Relaxed point defects in Cs2LiSbBr6 (Fm-3m)

Each is one defect in a periodic cell, named by the atoms that it adds and removes. Nearby atoms may have rearranged, and its site needn't be the most stable one. Unless it was free, the lattice is the bulk crystal's, which may come from another functional.

One Br vacancy (Br29Cs10Li5Sb5, charge +1), relaxed in r2SCAN+rVV10:
49
Lattice="0 10.9873 0 -10.9873 5.4936 -5.4936 -5.4936 5.4936 10.9873" pbc="T T T"
Br -11.005 10.991 -2.713
Br -10.819 16.479 -2.736
Cs -8.239 8.36 -2.585
Br -5.425 10.987 -2.638
Cs -8.236 13.617 -2.588
Br -2.679 5.491 -0.104
Br -13.657 16.476 -0.084
Sb -5.494 5.496 -0.035
Li -0.029 5.489 -0.011
Br -11.017 8.202 0.041
Br -5.404 8.293 -0.016
Li -5.754 10.989 -0.002
Br -2.462 10.992 0.018
Br -5.409 13.686 -0.014
Br -11.008 13.775 0.039
Li -10.953 16.483 0.014
Br -8.265 5.498 0.066
Sb -11.103 10.99 0.07
Br -8.273 10.984 0.199
Br -5.352 10.99 2.636
Cs -2.711 2.8 2.738
Br -5.455 5.495 2.712
Cs -2.712 8.191 2.737
Cs -13.764 13.844 2.653
Cs -13.761 19.118 2.655
Cs -8.26 8.214 2.776
Cs -8.255 13.763 2.774
Br -11.032 16.481 2.762
Br -11.309 10.99 2.898
Br -2.846 5.502 5.443
Br -5.489 8.203 5.445
Br -8.243 10.998 5.394
Sb -5.424 10.989 5.424
Br -5.477 13.774 5.444
Li -5.566 5.496 5.464
Br -11.161 8.299 5.512
Sb -16.382 10.987 5.488
Li -10.739 10.975 5.509
Br -11.165 13.68 5.514
Br -16.386 13.751 5.499
Sb -11.049 16.478 5.52
Br -8.233 16.476 5.51
Br -16.394 19.212 5.498
Br -13.801 16.486 5.559
Br -11.213 10.992 8.111
Br -5.443 5.494 8.217
Cs -8.241 8.281 8.16
Br -5.458 10.988 8.215
Cs -8.24 13.695 8.162

One Br vacancy (Br29Cs10Li5Sb5, charge -1), loosely relaxed in r2SCAN+rVV10:
49
Lattice="0 10.9873 0 -10.9873 5.4936 -5.4936 -5.4936 5.4936 10.9873" pbc="T T T"
Br -5.774 5.496 -2.843
Br -5.589 10.983 -2.774
Cs -8.277 8.263 -2.72
Br -10.918 10.989 -2.741
Cs -8.271 13.712 -2.724
Br -10.75 16.48 -2.644
Br -2.699 5.501 -0.051
Li -10.997 16.485 -0.058
Sb -5.545 5.497 -0.009
Br -11.028 8.21 0.015
Br -5.603 8.256 -0.017
Sb -11.043 10.991 0.009
Li -5.511 10.994 0.002
Br -3.087 10.976 0.031
Br -5.603 13.714 -0.023
Br -11.008 13.77 0.014
Br -8.235 10.98 0.107
Br -8.274 5.499 0.171
Cs -2.646 2.611 2.553
Cs -2.643 8.367 2.56
Br -5.435 5.485 2.735
Cs -13.793 13.764 2.698
Br -11.034 16.482 2.667
Cs -13.784 19.202 2.703
Cs -8.29 8.238 2.804
Br -5.633 10.993 2.757
Cs -8.286 13.738 2.802
Br -11.255 10.99 2.87
Br -2.78 5.511 5.313
Br -2.722 10.98 5.378
Br -13.73 16.48 5.426
Li -5.49 5.498 5.538
Br -5.516 8.208 5.459
Br -11.104 8.296 5.485
Sb -15.842 10.997 5.503
Li -10.886 10.983 5.527
Sb -5.516 10.991 5.479
Br -11.126 13.675 5.482
Br -16.314 13.839 5.53
Br -5.491 13.768 5.46
Sb -11.032 16.475 5.482
Br -8.166 16.471 5.531
Br -16.296 19.142 5.528
Br -8.316 11.002 5.576
Br -5.288 5.493 8.137
Br -5.475 10.991 8.286
Cs -8.101 8.046 8.445
Cs -8.103 13.916 8.435
Li -5.496 10.997 10.951

One Cs vacancy (Br30Cs9Li5Sb5, charge -1), relaxed in r2SCAN+rVV10:
49
Lattice="0 10.9873 0 -10.9873 5.4936 -5.4936 -5.4936 5.4936 10.9873" pbc="T T T"
Sb -10.972 5.497 -5.477
Li -10.966 10.943 -5.467
Br -11.035 11.043 -2.782
Cs -8.235 13.728 -2.758
Br -11.024 16.422 -2.72
Br -8.268 5.428 0.035
Sb -5.5 5.505 -0.026
Br -2.695 5.491 -0.01
Br -11.032 8.207 0.039
Sb -10.965 10.966 -0.02
Br -8.206 11.046 0.049
Li -5.505 10.978 -0.039
Br -2.794 10.975 -0.004
Br -5.457 13.686 0.015
Br -11.022 13.775 0.015
Br -13.698 16.479 0.007
Li -10.934 16.473 -0.022
Br -5.448 8.269 0.061
Cs -2.696 2.754 2.729
Cs -8.246 8.23 2.698
Cs -2.744 8.228 2.747
Br -5.487 10.998 2.702
Cs -8.237 13.741 2.739
Br -10.996 16.484 2.693
Cs -13.732 19.237 2.733
Br -5.456 5.468 2.777
Br -10.977 10.995 2.781
Cs -13.729 13.724 2.779
Br -13.702 10.924 5.441
Br -10.939 13.702 5.44
Br -13.763 16.541 5.421
Li -5.495 5.493 5.498
Br -2.794 5.502 5.507
Br -5.49 8.201 5.486
Br -10.954 8.281 5.452
Li -11.013 10.972 5.514
Br -8.276 10.986 5.464
Sb -5.491 10.99 5.485
Br -5.492 13.768 5.48
Sb -11.006 16.457 5.496
Br -8.192 16.487 5.459
Br -5.528 5.47 8.184
Cs -8.241 8.227 8.222
Br -10.942 10.931 8.2
Cs -8.286 13.74 8.24
Br -5.499 11.003 8.266
Br -10.937 16.528 8.256
Br -5.544 8.272 10.905
Br -5.519 13.692 10.956

One Li vacancy (Br30Cs10Li4Sb5, charge -1), loosely relaxed in r2SCAN+rVV10:
49
Lattice="0 10.9873 0 -10.9873 5.4936 -5.4936 -5.4936 5.4936 10.9873" pbc="T T T"
Br -10.983 8.28 -5.463
Br -10.989 13.693 -5.463
Br -10.99 10.989 -2.806
Cs -8.203 8.23 -2.739
Cs -8.203 13.744 -2.739
Br -10.989 16.478 -2.688
Br -8.289 5.496 -0.044
Sb -5.497 5.492 -0.001
Br -2.704 5.489 0.045
Br -10.996 8.2 -0.032
Br -5.496 8.291 0.001
Sb -10.932 10.987 -0.02
Br -8.24 10.984 -0.023
Br -2.753 10.99 0.024
Sb -0.063 10.987 0.02
Br -5.499 13.681 -0.001
Br -10.993 13.775 -0.03
Br -13.707 16.477 -0.025
Li -10.989 16.48 0.033
Br -11.001 16.484 2.64
Cs -2.791 2.756 2.738
Cs -8.234 8.23 2.705
Cs -2.791 8.23 2.738
Cs -13.738 13.735 2.745
Cs -8.235 13.742 2.705
Cs -13.737 19.225 2.746
Br -5.529 5.489 2.787
Br -10.953 10.981 2.775
Br -5.53 10.989 2.753
Sb -5.516 10.987 5.437
Li -5.465 5.493 5.491
Br -2.861 5.496 5.497
Br -5.531 8.199 5.495
Br -10.955 8.279 5.493
Br -13.628 10.982 5.488
Li -11.022 10.986 5.495
Br -8.301 10.991 5.48
Br -10.964 13.694 5.487
Br -5.524 13.773 5.498
Br -13.766 16.484 5.517
Br -8.188 16.474 5.507
Sb -10.972 16.481 5.55
Br -5.535 5.495 8.212
Br -10.959 10.991 8.199
Br -10.959 16.475 8.23
Cs -8.254 8.248 8.283
Br -5.487 10.984 8.348
Cs -8.254 13.724 8.283
Li -5.497 10.986 10.953

One Sb vacancy (Br30Cs10Li5Sb4, charge -3), relaxed in r2SCAN+rVV10:
49
Lattice="0 10.9873 0 -10.9873 5.4936 -5.4936 -5.4936 5.4936 10.9873" pbc="T T T"
Cs -8.422 8.055 -2.919
Cs -8.422 13.919 -2.918
Br -10.952 10.99 -2.703
Br -5.511 10.984 -2.743
Br -10.992 16.48 -2.631
Li -11 16.481 -0.201
Br -0.004 3.007 0.006
Sb -5.513 5.493 0.029
Br -2.789 5.492 0.026
Br -0.005 7.981 0.003
Br -5.597 8.268 -0.019
Sb -10.963 10.989 0.022
Br -8.174 10.98 -0.022
Li -5.289 10.987 -0.015
Br -2.855 10.988 -0.005
Br -5.602 13.705 -0.02
Br -13.742 16.465 0.042
Br -8.336 5.497 0.137
Br -10.998 8.212 0.089
Br -10.981 13.765 0.095
Cs -2.58 2.572 2.573
Cs -2.576 8.411 2.573
Cs -8.246 8.252 2.749
Br -5.575 10.988 2.667
Cs -8.243 13.719 2.75
Br -11.084 16.492 2.692
Br -5.403 5.486 2.806
Br -10.91 10.981 2.837
Cs -13.908 13.562 2.924
Cs -13.906 19.399 2.924
Br -5.509 8.21 5.406
Br -5.484 13.76 5.406
Br -8.158 16.471 5.363
Br -2.751 5.508 5.457
Br -10.881 8.268 5.522
Br -13.63 10.984 5.501
Li -11.196 10.987 5.517
Br -8.309 11 5.519
Sb -5.524 10.984 5.477
Br -10.896 13.707 5.513
Br -13.688 16.485 5.472
Sb -10.976 16.481 5.47
Li -5.492 5.494 5.697
Br -5.494 5.493 8.127
Br -10.976 10.988 8.245
Br -5.537 10.985 8.191
Cs -8.063 8.056 8.418
Cs -8.063 13.919 8.415
Li -5.492 10.987 10.985

One interstitial Br atom (Br31Cs10Li5Sb5, charge +1), relaxed in r2SCAN+rVV10:
51
Lattice="0 10.9873 0 -10.9873 5.4936 -5.4936 -5.4936 5.4936 10.9873" pbc="T T T"
Br -11.023 11.006 -2.864
Br -5.523 10.976 -2.692
Br -11.274 16.463 -2.703
Cs -8.225 8.437 -2.576
Cs -8.214 13.54 -2.572
Sb -11.07 10.991 -0.169
Br -2.952 10.972 -0.161
Br -8.33 5.497 -0.089
Br -11.054 8.213 -0.067
Br -0.094 2.777 -0.003
Br -2.751 5.499 0.043
Br -0.086 8.216 -0.032
Br -5.518 8.276 0.048
Li -5.662 10.991 -0.003
Sb -0.306 10.983 -0.014
Br -5.506 13.692 0.038
Br -11.03 13.76 -0.024
Br -13.675 16.465 -0.008
Li -10.956 16.485 0.006
Sb -5.506 5.494 0.051
Br -8.242 10.975 0.153
Br -10.792 10.951 2.644
Cs -2.798 2.78 2.73
Cs -2.798 8.208 2.735
Br -5.385 10.995 2.697
Cs -8.222 13.824 2.744
Cs -13.802 13.945 2.677
Br -10.97 16.495 2.712
Cs -13.801 19.017 2.65
Br -5.511 5.485 2.818
Cs -8.215 8.143 2.755
Br -12.722 10.972 4.419
Br -8.207 11.003 5.279
Sb -5.438 10.989 5.431
Li -5.545 5.496 5.501
Br -2.799 5.51 5.53
Br -5.484 8.202 5.478
Br -10.925 13.713 5.549
Br -5.465 13.774 5.48
Br -13.79 16.498 5.503
Sb -10.971 16.485 5.519
Br -10.886 8.257 5.575
Br -8.192 16.466 5.576
Li -10.587 11.006 5.826
Br -14.079 10.984 6.489
Br -5.353 5.505 8.241
Cs -8.229 8.261 8.224
Cs -8.239 13.705 8.211
Br -10.954 10.989 8.253
Br -5.584 10.984 8.256
Li -5.51 10.988 10.855

One interstitial Br atom (Br31Cs10Li5Sb5, charge -1), relaxed in r2SCAN+rVV10:
51
Lattice="0 10.9873 0 -10.9873 5.4936 -5.4936 -5.4936 5.4936 10.9873" pbc="T T T"
Br -10.837 11.068 -2.835
Br -5.596 5.388 -2.725
Br -10.874 16.392 -2.72
Br -5.676 11.086 -2.642
Cs -8.187 8.042 -2.415
Cs -8.217 13.843 -2.139
Br -13.597 16.451 -0.199
Br -2.785 5.43 -0.054
Br -11.006 8.217 -0.075
Br -0.404 8.168 -0.127
Sb -0.005 0.009 0.002
Br -0.302 2.684 0.043
Br -5.409 8.27 -0.003
Sb -10.962 10.997 -0.014
Li -5.487 10.987 0.036
Br -2.847 10.993 0.022
Sb -5.424 5.481 0.061
Br -10.982 13.783 0.131
Li -10.997 16.496 0.11
Br -8.174 10.932 0.186
Br -5.469 13.692 0.222
Br -8.39 5.522 0.316
Cs -13.777 19.415 2.369
Cs -13.731 13.599 2.507
Cs -2.732 2.728 2.739
Cs -2.718 8.26 2.701
Br -5.535 10.938 2.746
Br -5.36 5.564 2.822
Cs -8.129 8.204 2.768
Br -11.012 10.938 2.752
Br -11.376 16.593 2.775
Cs -8.239 13.752 2.885
Br -2.729 5.555 5.317
Br -13.73 11.182 5.435
Br -5.405 13.802 5.405
Br -8.255 16.423 5.435
Li -5.789 5.5 5.519
Br -5.494 8.216 5.508
Br -10.31 8.388 5.475
Li -11.021 10.926 5.533
Br -10.714 13.642 5.508
Sb -11.413 16.618 5.534
Sb -5.436 10.997 5.558
Br -13.747 15.145 5.564
Li -15.503 16.967 5.614
Br -13.485 18.454 5.617
Br -8.115 11.125 5.689
Br -5.493 5.521 8.163
Cs -8.309 13.885 8.182
Cs -8.208 8.167 8.277
Br -5.226 10.977 8.319

One interstitial Cs atom (Br30Cs11Li5Sb5, charge +1), relaxed in r2SCAN+rVV10:
51
Lattice="0 10.9873 0 -10.9873 5.4936 -5.4936 -5.4936 5.4936 10.9873" pbc="T T T"
Br -11.064 8.245 -5.281
Br -10.624 11.298 -2.886
Br -5.794 5.053 -2.819
Cs -8.206 8.222 -2.77
Br -10.622 16.114 -2.753
Br -5.789 11.377 -2.706
Cs -8.203 13.745 -1.097
Br -5.322 8.264 -0.286
Br -2.681 5.469 -0.064
Br -11.004 8.16 -0.135
Li -5.486 11.015 -0.092
Li -10.935 16.456 -0.119
Sb -5.412 5.543 0.049
Sb -10.978 10.926 0.002
Br -2.751 10.991 0.001
Br -13.65 16.466 -0.029
Br -11.266 13.726 0.173
Br -8.238 5.823 0.268
Br -8.154 10.679 0.303
Br -5.261 13.706 0.487
Cs -13.728 19.192 2.465
Cs -2.605 8.252 2.647
Cs -13.828 13.681 2.587
Br -5.32 5.701 2.742
Br -5.389 10.847 2.718
Br -11.03 10.951 2.678
Br -10.847 16.215 2.735
Cs -2.671 2.683 2.824
Cs -8.047 8.23 2.829
Cs -8.194 13.597 3.003
Br -10.783 8.202 4.994
Br -13.671 11.242 5.137
Br -13.731 16.133 5.084
Br -2.747 5.423 5.353
Sb -10.936 16.392 5.391
Li -5.484 5.402 5.474
Br -5.418 8.177 5.455
Br -8.272 10.894 5.516
Sb -5.451 10.897 5.471
Br -5.475 13.77 5.473
Li -16.439 16.47 5.473
Br -8.171 16.451 5.54
Li -10.964 10.905 5.604
Br -10.9 13.635 5.679
Cs -13.739 19.178 6.57
Cs -8.218 13.689 8.105
Br -5.587 5.682 8.168
Br -5.522 10.812 8.232
Cs -8.309 8.231 8.257
Br -5.666 13.69 10.495
Sb -5.506 5.535 10.883

One interstitial Li atom (Br30Cs10Li6Sb5, charge +1), relaxed in r2SCAN+rVV10:
51
Lattice="0 10.9873 0 -10.9873 5.4936 -5.4936 -5.4936 5.4936 10.9873" pbc="T T T"
Br -10.939 11.031 -2.784
Cs -8.223 8.235 -2.695
Br -5.487 10.992 -2.705
Br -10.944 16.449 -2.729
Cs -8.214 13.739 -2.292
Br -10.961 8.192 -0.087
Sb -0.025 0.033 -0.006
Sb -5.47 5.515 0.026
Br -2.675 5.524 0.004
Li -0.025 5.483 -0.014
Br -5.468 8.274 -0.013
Br -2.748 10.945 -0.012
Sb -10.986 10.984 -0.006
Li -5.502 10.985 0.007
Li -10.986 16.478 0.015
Br -8.271 5.536 0.078
Br -8.196 10.945 0.08
Br -5.416 13.686 0.072
Br -11.014 13.774 0.073
Cs -13.759 19.219 2.278
Cs -2.739 2.753 2.713
Cs -8.24 8.244 2.737
Cs -2.748 8.23 2.748
Br -5.503 10.957 2.697
Cs -13.753 13.731 2.687
Br -11.031 16.499 2.718
Br -5.485 5.518 2.786
Br -11.032 10.944 2.775
Cs -8.246 13.721 2.769
Br -2.79 5.532 5.402
Br -2.716 10.94 5.404
Br -5.567 13.776 5.41
Li -5.484 5.491 5.485
Br -5.522 8.2 5.497
Br -11.154 8.284 5.49
Br -13.663 10.814 5.486
Li -10.955 10.962 5.495
Br -8.309 10.955 5.484
Sb -5.515 10.96 5.459
Br -11.087 13.698 5.485
Br -16.381 13.764 5.501
Sb -10.959 16.433 5.496
Br -8.239 16.509 5.497
Br -13.801 16.645 5.491
Br -16.31 19.177 5.48
Li -13.731 19.222 5.486
Br -5.498 5.483 8.185
Br -11.019 10.965 8.215
Cs -8.242 13.706 8.216
Cs -8.235 8.26 8.259
Br -5.459 11.003 8.259

One interstitial Sb atom (Br30Cs10Li5Sb6, charge +3), loosely relaxed in r2SCAN+rVV10:
51
Lattice="0 10.9873 0 -10.9873 5.4936 -5.4936 -5.4936 5.4936 10.9873" pbc="T T T"
Li -11.022 11.098 -5.384
Cs -8.693 7.998 -2.781
Br -11.491 16.685 -2.774
Br -10.746 11.275 -2.711
Sb -7.253 11.785 -2.713
Cs -8.731 14.853 -2.691
Br -5.854 13.323 -0.868
Br -2.842 11.021 -0.352
Br -7.96 10.543 -0.194
Br -2.743 5.355 -0.065
Br -11.18 8.302 -0.127
Sb -5.466 5.582 -0.041
Br -13.626 11.104 -0.025
Li -11.046 16.488 -0.022
Sb -10.984 10.986 0.113
Br -13.705 16.497 0.146
Br -8.308 5.814 0.189
Li -5.338 11.025 0.232
Br -5.194 8.111 0.288
Br -10.822 13.868 0.279
Cs -7.915 13.611 2.538
Cs -13.878 13.734 2.623
Cs -2.803 2.857 2.749
Br -5.42 5.351 2.717
Br -5.32 11.048 2.699
Cs -13.883 19.37 2.749
Cs -7.991 8.308 2.83
Br -10.872 10.581 2.828
Br -11.025 17.122 2.758
Cs -2.622 8.258 2.855
Br -10.822 13.699 4.556
Sb -10.819 16.246 5.172
Br -13.701 11.198 5.328
Li -5.439 5.511 5.402
Br -5.436 8.185 5.42
Br -8.183 16.473 5.389
Br -8.312 10.935 5.526
Li -10.988 11.217 5.528
Br -5.457 13.784 5.49
Br -16.422 19.238 5.505
Sb -5.448 11.002 5.559
Br -13.728 16.181 5.732
Br -11.425 18.956 6.47
Br -5.523 5.535 8.12
Cs -8.094 8.316 8.128
Br -11.083 11.515 8.168
Cs -7.93 13.563 8.249
Br -10.966 15.477 8.227
Br -5.368 10.983 8.301
Sb -5.598 5.594 10.853
Br -5.617 8.323 10.921

Br in place of one Cs atom (Br31Cs9Li5Sb5, charge -2), loosely relaxed in r2SCAN+rVV10:
50
Lattice="0 10.9873 0 -10.9873 5.4936 -5.4936 -5.4936 5.4936 10.9873" pbc="T T T"
Li -9.629 9.694 -4.177
Br -11.074 11.183 -2.867
Br -8.199 8.241 -2.781
Br -5.379 11.213 -2.661
Cs -8.24 13.736 -2.723
Br -11.079 16.317 -2.712
Li -9.618 6.816 -1.359
Li -6.77 9.68 -1.363
Br -0.14 8.253 -0.053
Sb -5.449 5.446 0.009
Br -2.769 5.455 0.029
Sb -0.054 10.934 -0.01
Sb -10.98 11.019 0.03
Br -2.735 11.068 -0.008
Br -13.698 16.442 0.023
Br -8.336 5.34 0.118
Br -11.108 8.139 0.055
Br -5.309 8.337 0.055
Br -8.19 11.093 0.119
Br -11.012 13.714 0.079
Br -5.47 13.75 0.111
Br -10.994 10.927 2.72
Br -5.478 10.968 2.716
Cs -13.737 13.766 2.702
Cs -13.772 19.196 2.653
Cs -2.775 2.715 2.752
Br -5.48 5.557 2.808
Cs -8.218 8.268 2.773
Cs -2.792 8.274 2.787
Cs -8.22 13.683 2.795
Br -10.996 16.503 2.766
Br -10.932 13.639 5.323
Br -10.891 8.229 5.418
Br -13.638 10.729 5.385
Br -5.483 13.795 5.435
Sb -10.989 16.548 5.43
Br -13.776 16.7 5.369
Li -5.496 5.492 5.484
Br -2.811 5.504 5.478
Br -5.503 8.179 5.548
Br -8.287 10.979 5.463
Sb -5.499 10.986 5.495
Br -8.176 16.452 5.473
Li -12.318 12.255 6.775
Br -5.518 5.456 8.159
Cs -8.172 8.284 8.215
Br -10.887 10.809 8.213
Cs -8.229 13.708 8.201
Br -5.516 11.059 8.269
Br -5.542 8.34 10.838

Br in place of one Li atom (Br31Cs10Li4Sb5, charge +2), relaxed in r2SCAN+rVV10:
50
Lattice="0 10.9873 0 -10.9873 5.4936 -5.4936 -5.4936 5.4936 10.9873" pbc="T T T"
Cs -8.302 8.261 -2.755
Br -11.049 10.97 -2.844
Cs -8.303 13.671 -2.738
Br -10.918 16.478 -2.654
Br -5.452 5.472 -2.622
Li -11.251 16.484 -0.062
Br -8.136 5.465 -0.033
Sb -5.49 5.486 -0.012
Br -2.838 5.51 0.01
Br -5.509 8.051 -0.024
Br -8.595 10.949 0.03
Sb -11.198 10.979 -0.048
Br -5.506 10.984 -0.018
Br -2.411 11.006 -0.014
Br -11.078 13.797 0.039
Br -5.471 13.911 0.003
Br -11.114 8.158 0.054
Br -5.523 5.503 2.597
Cs -2.689 2.713 2.743
Cs -8.347 8.284 2.719
Cs -2.685 8.279 2.726
Br -11.198 10.977 2.711
Cs -13.748 13.718 2.723
Cs -8.342 13.656 2.716
Br -5.599 10.979 2.752
Br -10.933 16.467 2.769
Cs -13.751 19.224 2.75
Br -3.102 5.514 5.231
Li -10.977 10.99 5.229
Br -8.134 16.447 5.338
Br -16.367 13.798 5.432
Br -16.404 19.147 5.446
Br -10.889 8.208 5.484
Br -5.61 8.25 5.475
Sb -16.287 10.983 5.539
Sb -5.614 10.98 5.484
Br -2.879 10.962 5.452
Br -10.914 13.737 5.484
Br -5.585 13.711 5.475
Br -13.62 16.482 5.504
Sb -10.889 16.469 5.475
Br -8.364 10.997 5.62
Li -16.267 16.479 5.551
Li -5.525 5.485 5.751
Br -13.398 10.942 5.754
Br -5.56 10.979 8.19
Br -10.897 16.47 8.205
Br -5.327 5.485 8.267
Cs -8.144 8.173 8.252
Cs -8.147 13.799 8.252

Br in place of one Li atom (Br31Cs10Li4Sb5, charge +4), relaxed in r2SCAN+rVV10:
50
Lattice="0 10.9873 0 -10.9873 5.4936 -5.4936 -5.4936 5.4936 10.9873" pbc="T T T"
Br -10.971 13.66 -5.473
Cs -8.247 8.181 -2.837
Cs -8.252 13.78 -2.831
Br -11.235 10.943 -2.667
Br -5.498 5.492 -2.589
Br -10.965 16.501 -2.634
Br -8.547 10.977 -0.132
Br -2.513 10.983 -0.122
Br -11.098 13.604 -0.065
Sb -5.475 5.493 0.038
Br -2.845 5.485 -0.009
Br -5.496 8.042 0.028
Br -11.085 8.322 -0.038
Sb -11.106 10.956 -0.047
Br -5.685 10.984 0.001
Br -5.501 13.927 0.023
Li -11.253 16.424 0.004
Br -8.126 5.496 0.074
Br -13.683 10.955 0.089
Br -11.009 10.986 2.576
Cs -2.763 2.626 2.669
Br -5.421 5.486 2.678
Cs -2.749 8.344 2.67
Br -10.93 16.473 2.688
Cs -8.257 8.235 2.786
Br -5.598 10.982 2.792
Cs -8.256 13.721 2.77
Cs -13.735 13.763 2.82
Cs -13.732 19.179 2.834
Br -10.918 8.215 5.433
Br -2.84 10.998 5.43
Br -10.923 13.73 5.417
Li -16.241 16.51 5.355
Br -8.209 16.453 5.362
Br -5.493 8.238 5.488
Sb -16.372 10.995 5.518
Br -13.474 10.966 5.549
Li -10.98 10.975 5.5
Sb -5.572 10.988 5.489
Br -5.505 13.728 5.501
Br -16.461 13.808 5.502
Br -13.68 16.474 5.543
Sb -10.945 16.466 5.457
Br -8.309 10.99 5.562
Li -5.712 5.513 5.727
Br -10.969 16.465 8.142
Br -5.27 5.487 8.246
Cs -8.183 8.179 8.219
Br -5.56 10.963 8.17
Cs -8.181 13.778 8.225

Br in place of one Li atom (Br31Cs10Li4Sb5, charge -2), relaxed in r2SCAN+rVV10:
50
Lattice="0 10.9873 0 -10.9873 5.4936 -5.4936 -5.4936 5.4936 10.9873" pbc="T T T"
Br -10.906 8.277 -5.405
Li -10.999 10.986 -5.437
Br -10.88 13.699 -5.412
Br -11.042 10.994 -2.822
Cs -8.137 8.225 -2.747
Cs -8.124 13.739 -2.746
Br -10.94 16.475 -2.68
Br -8.306 5.466 -0.128
Br -11.067 8.205 -0.096
Br -8.506 10.999 -0.08
Br -11.099 13.769 -0.092
Li -10.977 16.483 -0.063
Sb -5.496 5.489 -0.005
Br -5.528 8.134 -0.032
Sb -11.101 10.991 -0.047
Br -5.493 10.981 0.001
Br -5.462 13.828 0.015
Br -13.737 16.49 0.009
Br -2.687 5.516 0.119
Br -2.482 10.979 0.064
Br -10.945 16.48 2.429
Cs -8.236 8.235 2.629
Cs -8.232 13.741 2.638
Cs -2.854 2.76 2.738
Cs -2.869 8.238 2.732
Br -10.969 10.987 2.736
Cs -13.736 13.737 2.744
Cs -13.73 19.227 2.741
Br -5.616 5.506 2.807
Br -5.565 10.99 3.008
Br -10.902 8.274 5.399
Br -10.898 13.696 5.414
Sb -10.944 16.479 5.379
Li -5.55 5.499 5.478
Br -3.062 5.488 5.461
Sb -16.368 10.985 5.53
Br -13.42 10.993 5.513
Li -10.931 10.985 5.497
Br -8.313 10.99 5.517
Br -13.733 16.475 5.475
Br -8.168 16.48 5.472
Br -5.579 8.208 5.576
Sb -5.538 10.992 5.605
Br -5.584 13.773 5.573
Br -10.922 16.483 7.977
Br -5.503 5.498 8.243
Br -10.871 10.968 8.172
Cs -8.243 8.245 8.346
Cs -8.252 13.727 8.344
Br -5.536 10.987 8.553

Br in place of one Li atom (Br31Cs10Li4Sb5, charge +3, atomic moments summing to 0.8 μB), relaxed in r2SCAN+rVV10:
50
Lattice="0 10.9873 0 -10.9873 5.4936 -5.4936 -5.4936 5.4936 10.9873" pbc="T T T"
Cs -8.287 8.266 -2.763
Br -11.04 10.946 -2.817
Cs -8.302 13.685 -2.755
Br -10.941 16.503 -2.684
Br -5.454 5.482 -2.632
Sb -11.126 10.971 -0.051
Li -11.253 16.464 -0.073
Br -8.132 5.486 -0.032
Sb -5.494 5.485 -0.011
Br -2.853 5.484 0.009
Br -5.493 8.034 -0.012
Br -11.076 8.19 0.047
Br -8.468 10.972 -0.001
Br -5.505 10.979 -0.009
Br -2.537 10.986 -0.007
Br -11.056 13.759 0.03
Br -5.493 13.924 -0.007
Br -5.53 5.489 2.609
Cs -2.709 2.704 2.749
Cs -8.324 8.282 2.744
Cs -2.693 8.27 2.738
Br -11.146 10.982 2.698
Cs -13.743 13.736 2.731
Cs -8.322 13.675 2.74
Cs -13.746 19.208 2.748
Br -5.572 10.981 2.806
Br -10.926 16.48 2.755
Li -11.018 10.984 5.241
Br -2.92 5.502 5.289
Br -16.406 13.767 5.436
Br -8.159 16.454 5.363
Br -16.426 19.182 5.449
Br -10.928 8.221 5.488
Br -5.57 8.241 5.476
Sb -16.359 10.988 5.537
Sb -5.597 10.98 5.509
Br -2.861 10.967 5.479
Br -10.939 13.731 5.475
Br -5.555 13.719 5.491
Br -13.637 16.479 5.487
Sb -10.903 16.472 5.457
Br -8.338 10.995 5.599
Li -16.249 16.495 5.563
Li -5.483 5.486 5.737
Br -13.575 10.961 5.688
Cs -8.17 8.176 8.224
Br -5.569 10.966 8.207
Cs -8.17 13.78 8.228
Br -10.924 16.469 8.16
Br -5.358 5.481 8.277

Br in place of one Li atom (Br31Cs10Li4Sb5, charge +1, atomic moments summing to 0.8 μB), relaxed in r2SCAN+rVV10:
50
Lattice="0 10.9873 0 -10.9873 5.4936 -5.4936 -5.4936 5.4936 10.9873" pbc="T T T"
Br -11.053 10.967 -2.862
Cs -8.257 8.286 -2.782
Cs -8.26 13.647 -2.764
Br -5.435 5.463 -2.639
Br -10.92 16.481 -2.643
Br -8.148 5.472 -0.059
Sb -11.182 10.977 -0.07
Sb -5.496 5.486 -0.007
Br -2.841 5.499 0.044
Br -5.506 8.078 -0.026
Br -11.106 8.187 -0.014
Br -8.565 10.947 0.011
Br -5.504 10.981 -0.017
Br -2.438 11.009 -0.007
Br -11.062 13.766 -0.032
Br -5.483 13.882 0.011
Li -11.227 16.478 -0.045
Br -10.887 16.467 2.518
Br -5.553 5.508 2.623
Cs -8.34 8.287 2.721
Br -11.19 10.977 2.696
Cs -8.337 13.658 2.719
Cs -13.745 13.754 2.726
Cs -13.747 19.189 2.749
Cs -2.737 2.687 2.769
Cs -2.733 8.305 2.75
Br -5.648 10.986 2.971
Br -3.077 5.521 5.242
Li -10.969 10.986 5.25
Br -8.122 16.445 5.316
Br -10.908 8.242 5.441
Br -10.945 13.71 5.429
Sb -10.893 16.472 5.363
Br -5.59 8.219 5.523
Br -2.847 10.959 5.508
Br -5.551 13.741 5.535
Br -16.375 13.77 5.497
Li -16.273 16.477 5.522
Br -13.649 16.488 5.457
Br -16.418 19.177 5.512
Sb -16.303 10.983 5.554
Br -8.376 11.003 5.645
Sb -5.606 10.979 5.6
Li -5.531 5.484 5.725
Br -13.419 10.942 5.738
Br -10.844 16.463 7.991
Cs -8.154 8.174 8.249
Br -5.324 5.486 8.277
Cs -8.154 13.791 8.25
Br -5.605 10.98 8.447
